Relaxed structures: P42/nmc HfO2(001) on P2/c InTaO4(010)

2 cells of HfO2(001) on 1 of InTaO4(010), with [1-10] along [100]; the film is strained by +2.6% and −4.2% in the plane and +0.9% along its normal. The learned potential PET-MAD placed the film on the substrate, for up to three pairs of terminations. DFT then relaxed up to 6 Å on each side of the interface, with the rest of the substrate held and the rest of the film rigid, and the same atoms of each slab alone.

The interface (14 Hf, 8 In, 60 O and 8 Ta atoms), relaxed in r2SCAN+rVV10:
90
Lattice="4.8373 0 0 0.1197 5.1607 0 0 0 56" pbc="T T F"
O 3.59 0.309 7.449
O 1.304 2.278 7.449
In 4.924 3.875 7.987
Ta 2.445 1.293 8.568
O 3.54 2.853 9.087
O 1.474 4.894 9.087
O 3.467 0.305 10.236
O 1.427 2.276 10.234
Ta 2.508 3.87 10.682
In 0.03 1.29 11.488
O 3.744 3.086 11.862
O 1.271 4.654 11.861
O 3.685 0.511 13.216
O 1.212 2.07 13.216
In 0.09 3.87 13.557
Ta 2.449 1.29 14.417
O 3.526 2.906 14.829
O 1.491 4.835 14.829
O 3.466 0.326 16.009
O 1.431 2.255 16.009
Ta 2.508 3.87 16.422
In 0.03 1.29 17.281
O 3.745 3.091 17.622
O 1.272 4.65 17.622
O 3.685 0.511 18.998
O 1.212 2.07 18.998
In 0.09 3.87 19.339
Ta 2.449 1.29 20.198
O 3.526 2.906 20.611
O 1.491 4.835 20.611
O 3.466 0.326 21.791
O 1.431 2.255 21.791
Ta 2.508 3.87 22.203
In 0.03 1.29 23.063
O 3.745 3.091 23.404
O 1.272 4.65 23.404
O 3.674 0.509 24.771
O 1.225 2.07 24.771
In 0.091 3.871 25.103
Ta 2.449 1.29 25.988
O 3.541 2.9 26.382
O 1.48 4.84 26.383
O 3.516 0.322 27.557
O 1.387 2.256 27.559
Ta 2.512 3.869 27.918
In 0.033 1.288 28.945
O 3.557 3.033 29.258
O 1.469 4.706 29.259
O 3.715 0.329 30.649
O 1.194 2.25 30.649
Hf 2.515 3.87 31.054
Hf 0.037 1.289 31.991
O 3.723 2.975 32.418
O 1.304 4.762 32.414
O 3.745 0.338 33.506
O 1.164 2.239 33.511
Hf 0.092 3.869 34.099
Hf 2.455 1.289 34.708
O 3.774 2.743 35.381
O 1.289 4.962 35.37
O 3.519 0.161 36.165
O 1.42 2.403 36.184
Hf 4.841 1.331 37.108
Hf 2.482 3.911 37.108
O 1.185 0.043 38.157
O 3.664 2.624 38.157
O 3.604 0.043 38.678
O 1.245 2.624 38.678
Hf 2.422 1.332 39.727
Hf 4.901 3.912 39.727
O 1.185 0.04 40.745
O 3.664 2.621 40.745
O 3.603 0.04 41.29
O 1.244 2.621 41.29
Hf 4.841 1.331 42.308
Hf 2.482 3.911 42.308
O 1.197 0.055 43.336
O 3.676 2.635 43.336
O 3.615 0.05 43.943
O 1.256 2.631 43.943
Hf 2.415 1.323 44.961
Hf 4.894 3.904 44.961
O 1.19 0.023 45.921
O 3.668 2.603 45.921
O 3.609 0.019 46.666
O 1.25 2.6 46.666
Hf 4.844 1.312 47.59
Hf 2.485 3.893 47.59
O 1.188 0.023 48.563
O 3.667 2.604 48.563

The strained slab of P42/nmc HfO2(001) alone (14 Hf and 28 O atoms), relaxed in r2SCAN+rVV10:
42
Lattice="4.8373 0 0 0.1197 5.1607 0 0 0 32" pbc="T T F"
O 4.07 0.652 7.142
O 1.71 3.232 7.143
Hf 0.524 1.944 8.049
Hf 3.004 4.524 8.048
O 1.521 0.47 8.975
O 3.998 3.05 8.976
O 3.833 0.259 9.858
O 1.472 2.839 9.858
Hf 2.42 1.326 10.823
Hf 4.897 3.906 10.825
O 1.212 0.034 11.792
O 3.689 2.614 11.793
O 3.622 0.022 12.424
O 1.261 2.604 12.424
Hf 4.846 1.327 13.417
Hf 2.488 3.907 13.417
O 1.191 0.039 14.465
O 3.67 2.619 14.465
O 3.61 0.039 14.986
O 1.251 2.619 14.986
Hf 2.428 1.327 16.035
Hf 4.907 3.908 16.035
O 1.191 0.036 17.054
O 3.67 2.616 17.054
O 3.609 0.036 17.598
O 1.25 2.616 17.598
Hf 4.846 1.327 18.617
Hf 2.488 3.907 18.617
O 1.203 0.05 19.644
O 3.682 2.631 19.644
O 3.621 0.046 20.252
O 1.262 2.626 20.252
Hf 2.421 1.319 21.269
Hf 4.9 3.899 21.269
O 1.196 0.018 22.23
O 3.674 2.599 22.23
O 3.615 0.015 22.974
O 1.256 2.595 22.974
Hf 4.85 1.308 23.899
Hf 2.491 3.888 23.899
O 1.194 0.019 24.872
O 3.673 2.599 24.872
